Relaxed crystal structures

Co2Ni3In (Cmmm), relaxed in r2SCAN:
{"group": "Cmmm", "cell": {"a": 3.574, "b": 11.009, "c": 3.692}, "sites": [["Co", "4i", 0, 0.3179, 0], ["Ni", "2c", 0.5, 0, 0.5], ["Ni", "4j", 0, 0.1743, 0.5], ["In", "2a", 0, 0, 0]]}

Co2Ni3In (P21/m), relaxed in r2SCAN:
{"group": "P2_1/m", "cell": {"a": 5.296, "b": 4.132, "c": 7.781, "beta": 121.57}, "sites": [["In", "2e", 0.1626, 0.25, 0.2144], ["Co", "2e", 0.6776, 0.25, 0.2293], ["Co", "2e", 0.1599, 0.25, 0.5653], ["Ni", "2e", 0.673, 0.25, 0.5481], ["Ni", "2e", 0.1975, 0.25, 0.8887], ["Ni", "2e", 0.6397, 0.25, 0.8825]]}

Co2Ni3In (P3m1), relaxed in r2SCAN:
{"group": "P3m1", "cell": {"a": 5.026, "c": 10.467}, "sites": [["In", "1a", 0, 0, 0.015], ["Ni", "3d", 0.5006, 0.4994, -0.014], ["In", "1b", "1/3", "2/3", 0.1994], ["In", "1c", "2/3", "1/3", 0.2006], ["Co", "1a", 0, 0, 0.423], ["Ni", "3d", 0.4998, 0.5002, 0.4117], ["Co", "1b", "1/3", "2/3", 0.6015], ["Co", "3d", 0.8334, 0.1666, 0.6032], ["Co", "1c", "2/3", "1/3", 0.7931], ["Ni", "3d", 0.1694, 0.8306, 0.7924]]}

Co2Ni3In (P-3m1), relaxed in r2SCAN:
{"group": "P-3m1", "cell": {"a": 5.05, "c": 26.994}, "sites": [["In", "2d", "1/3", "2/3", 0.0448], ["Ni", "6i", 0.8353, 0.1647, 0.0391], ["In", "2c", 0, 0, 0.1207], ["In", "2d", "2/3", "1/3", 0.1203], ["In", "2d", "1/3", "2/3", 0.1936], ["Ni", "6i", 0.8336, 0.1664, 0.2031], ["Co", "2c", 0, 0, 0.2782], ["Ni", "6i", 0.503, 0.497, 0.2785], ["Co", "2d", "2/3", "1/3", 0.3519], ["Co", "6i", 0.1667, 0.8333, 0.3515], ["Co", "2d", "1/3", "2/3", 0.426], ["Ni", "6i", 0.8334, 0.1666, 0.4259], ["Co", "1b", 0, 0, 0.5], ["Co", "3f", 0.5, 0, 0.5]]}

Co2Ni3In (P-3m1), relaxed in r2SCAN:
{"group": "P-3m1", "cell": {"a": 5.028, "c": 41.772}, "sites": [["In", "2d", "1/3", "2/3", 0.0296], ["Ni", "6i", 0.8352, 0.1648, 0.025], ["In", "2c", 0, 0, 0.078], ["In", "2d", "2/3", "1/3", 0.0776], ["In", "2d", "1/3", "2/3", 0.1319], ["Ni", "6i", 0.8329, 0.1671, 0.1307], ["In", "2c", 0, 0, 0.1836], ["In", "2d", "2/3", "1/3", 0.184], ["Co", "2d", "1/3", "2/3", 0.2395], ["Ni", "6i", 0.8337, 0.1663, 0.2368], ["Co", "2c", 0, 0, 0.2844], ["Co", "6i", 0.5002, 0.4998, 0.2846], ["Co", "2d", "2/3", "1/3", 0.3316], ["Ni", "6i", 0.1664, 0.8336, 0.3326], ["Co", "2d", "1/3", "2/3", 0.3813], ["Ni", "6i", 0.8337, 0.1663, 0.3802], ["Co", "2c", 0, 0, 0.4282], ["Co", "6i", 0.4999, 0.5001, 0.4282], ["Co", "2d", "2/3", "1/3", 0.475], ["Ni", "6i", 0.1664, 0.8336, 0.4762]]}

Co2Ni3In (Cm), relaxed in r2SCAN:
{"group": "Cm", "cell": {"a": 8.826, "b": 4.979, "c": 41.529, "beta": 89.9}, "sites": [["In", "2a", 0, 0, 0.007], ["Ni", "2a", 0.4981, 0, -0.0008], ["Ni", "4b", 0.2496, 0.2506, -0.0009], ["In", "2a", 0.333, 0, 0.0532], ["In", "2a", 0.6629, 0, 0.0533], ["In", "2a", -0.0024, 0, 0.1068], ["Ni", "2a", 0.4972, 0, 0.1064], ["Ni", "4b", 0.2476, 0.2498, 0.1064], ["In", "2a", 0.3322, 0, 0.1596], ["In", "2a", 0.6618, 0, 0.1595], ["In", "2a", -0.0035, 0, 0.2128], ["Ni", "2a", 0.4968, 0, 0.2127], ["Ni", "4b", 0.2464, 0.2502, 0.2127], ["In", "2a", 0.3314, 0, 0.2657], ["In", "2a", 0.6609, 0, 0.2658], ["In", "2a", -0.0043, 0, 0.3195], ["Ni", "2a", 0.4956, 0, 0.3187], ["Ni", "4b", 0.2458, 0.2498, 0.3188], ["In", "2a", 0.331, 0, 0.372], ["In", "2a", 0.6597, 0, 0.372], ["Co", "2a", -0.0065, 0, 0.426], ["Co", "2a", 0.4949, 0, 0.4267], ["Ni", "4b", 0.2448, 0.2498, 0.4254], ["Co", "2a", 0.3352, 0, 0.473], ["Co", "2a", 0.8368, 0, 0.473], ["Ni", "4b", 0.0863, 0.2498, 0.473], ["Co", "2a", -0.0046, 0, 0.5209], ["Co", "2a", 0.4952, 0, 0.5208], ["Ni", "4b", 0.2459, 0.2503, 0.5208], ["Co", "2a", 0.3363, 0, 0.5686], ["Co", "2a", 0.8363, 0, 0.5687], ["Ni", "4b", 0.0863, 0.2501, 0.5686], ["Co", "2a", -0.0045, 0, 0.6165], ["Co", "2a", 0.4955, 0, 0.6165], ["Ni", "4b", 0.2457, 0.2499, 0.6165], ["Co", "2a", 0.3361, 0, 0.6643], ["Co", "2a", 0.836, 0, 0.6643], ["Ni", "4b", 0.0858, 0.25, 0.6643], ["Co", "2a", -0.0051, 0, 0.712], ["Co", "2a", 0.4949, 0, 0.7121], ["Ni", "4b", 0.2451, 0.25, 0.712], ["Co", "2a", 0.3354, 0, 0.7598], ["Co", "2a", 0.8355, 0, 0.7599], ["Ni", "4b", 0.0852, 0.25, 0.7598], ["Co", "2a", -0.0055, 0, 0.8077], ["Co", "2a", 0.4945, 0, 0.8077], ["Ni", "4b", 0.2446, 0.2501, 0.8076], ["Co", "2a", 0.3351, 0, 0.8554], ["Co", "2a", 0.835, 0, 0.8556], ["Ni", "4b", 0.0847, 0.2501, 0.8554], ["Co", "2a", -0.0051, 0, 0.9035], ["Co", "2a", 0.4937, 0, 0.9033], ["Ni", "4b", 0.2445, 0.2489, 0.9031], ["Co", "2a", 0.3348, 0, 0.9511], ["Co", "2a", 0.8325, 0, 0.9501], ["Ni", "4b", 0.0849, 0.2527, 0.9506]]}

Co2Ni3In (R3m), relaxed in r2SCAN:
{"group": "R3m", "cell": {"a": 4.781, "c": 11.376}, "sites": [["In", "3a", 0, 0, 0], ["Co", "3a", 0, 0, 0.2555], ["Co", "3a", 0, 0, 0.6204], ["Ni", "9b", 0.8329, 0.1671, 0.7877]]}

Co2Ni3In (P4mm), relaxed in r2SCAN:
{"group": "P4mm", "cell": {"a": 3.645, "c": 21.776}, "sites": [["In", "1a", 0, 0, 0.003], ["Ni", "1b", 0.5, 0.5, 0.0012], ["Ni", "2c", 0.5, 0, 0.0888], ["In", "1a", 0, 0, 0.175], ["Ni", "1b", 0.5, 0.5, 0.1751], ["Ni", "2c", 0.5, 0, 0.2614], ["In", "1a", 0, 0, 0.3479], ["Ni", "1b", 0.5, 0.5, 0.348], ["Ni", "2c", 0.5, 0, 0.4343], ["In", "1a", 0, 0, 0.5209], ["Ni", "1b", 0.5, 0.5, 0.5197], ["Ni", "2c", 0.5, 0, 0.6086], ["Co", "1a", 0, 0, 0.6834], ["Co", "1b", 0.5, 0.5, 0.6837], ["Co", "2c", 0.5, 0, 0.7597], ["Co", "1a", 0, 0, 0.8365], ["Co", "1b", 0.5, 0.5, 0.8358], ["Co", "2c", 0.5, 0, 0.9112]]}

Co2Ni3In (Cm), relaxed in r2SCAN:
{"group": "Cm", "cell": {"a": 8.832, "b": 5.012, "c": 37.365, "beta": 89.98}, "sites": [["In", "2a", 0.3333, 0, 0], ["Ni", "2a", 0.83, 0, -0.0046], ["Ni", "4b", 0.085, 0.2551, -0.0044], ["In", "2a", -0.0028, 0, 0.0575], ["Ni", "2a", 0.5024, 0, 0.056], ["Ni", "4b", 0.245, 0.2566, 0.0558], ["In", "2a", 0.332, 0, 0.114], ["In", "2a", 0.6626, 0, 0.1151], ["In", "2a", -0.0029, 0, 0.1736], ["Ni", "2a", 0.4964, 0, 0.1735], ["Ni", "4b", 0.2474, 0.249, 0.1736], ["In", "2a", 0.3317, 0, 0.2327], ["In", "2a", 0.662, 0, 0.2324], ["In", "2a", -0.0032, 0, 0.2911], ["Ni", "2a", 0.4971, 0, 0.2915], ["Ni", "4b", 0.2466, 0.2505, 0.2915], ["In", "2a", 0.3314, 0, 0.3504], ["In", "2a", 0.6621, 0, 0.3506], ["In", "2a", -0.0014, 0, 0.402], ["Ni", "2a", 0.4964, 0, 0.4105], ["Ni", "4b", 0.2481, 0.2505, 0.4106], ["Co", "2a", 0.3323, 0, 0.4639], ["Co", "2a", 0.8298, 0, 0.465], ["Ni", "4b", 0.0824, 0.253, 0.4644], ["Co", "2a", 0.9923, 0, 0.5166], ["Co", "2a", 0.4911, 0, 0.5169], ["Ni", "4b", 0.2419, 0.2489, 0.5171], ["Co", "2a", 0.3315, 0, 0.57], ["Co", "2a", 0.8315, 0, 0.5698], ["Ni", "4b", 0.0811, 0.2501, 0.57], ["Co", "2a", 0.991, 0, 0.623], ["Co", "2a", 0.491, 0, 0.623], ["Ni", "4b", 0.2412, 0.25, 0.623], ["Co", "2a", 0.3311, 0, 0.6761], ["Co", "2a", 0.8311, 0, 0.676], ["Ni", "4b", 0.0807, 0.25, 0.676], ["Co", "2a", 0.9906, 0, 0.7291], ["Co", "2a", 0.4907, 0, 0.729], ["Ni", "4b", 0.2409, 0.25, 0.729], ["Co", "2a", 0.3306, 0, 0.7821], ["Co", "2a", 0.8306, 0, 0.782], ["Ni", "4b", 0.0803, 0.2499, 0.7819], ["Co", "2a", 0.9913, 0, 0.8352], ["Co", "2a", 0.4917, 0, 0.835], ["Ni", "4b", 0.2415, 0.2502, 0.835], ["Co", "2a", 0.3313, 0, 0.8887], ["Co", "2a", 0.8317, 0, 0.8886], ["Ni", "4b", 0.0802, 0.2492, 0.8879], ["Co", "2a", -0.0017, 0, 0.942], ["Co", "2a", 0.5003, 0, 0.9402], ["Co", "4b", 0.2479, 0.2525, 0.9401]]}

Co2Ni3In (P21/m), relaxed in r2SCAN:
{"group": "P2_1/m", "cell": {"a": 5.048, "b": 4.05, "c": 29.235, "beta": 90.3}, "sites": [["Co", "2e", 0.1173, 0.25, 0.2955], ["Co", "2e", 0.3799, 0.25, 0.6561], ["Co", "2e", 0.6174, 0.25, 0.2968], ["Co", "2e", 0.6228, 0.25, 0.4388], ["Co", "2e", 0.6253, 0.25, 0.583], ["Co", "2e", 0.8704, 0.25, 0.3671], ["Co", "2e", 0.8753, 0.25, 0.5102], ["Co", "2e", 0.8824, 0.25, 0.6561], ["Ni", "2e", 0.1229, 0.25, 0.439], ["Ni", "2e", 0.1269, 0.25, 0.5824], ["Ni", "2e", 0.135, 0.25, 0.7286], ["Ni", "2e", 0.1454, 0.25, 0.8904], ["Ni", "2e", 0.3683, 0.25, 0.3679], ["Ni", "2e", 0.3748, 0.25, 0.2252], ["Ni", "2e", 0.3761, 0.25, 0.5105], ["Ni", "2e", 0.3837, 0.25, 0.8035], ["Ni", "2e", 0.6327, 0.25, 0.7285], ["Ni", "2e", 0.6486, 0.25, 0.8945], ["Ni", "2e", 0.8564, 0.25, 0.2247], ["Ni", "2e", 0.8703, 0.25, 0.9821], ["In", "2e", 0.0887, 0.25, 0.0714], ["In", "2e", 0.3683, 0.25, 0.9693], ["In", "2e", 0.5969, 0.25, 0.1411], ["In", "2e", 0.8834, 0.25, 0.8143]]}
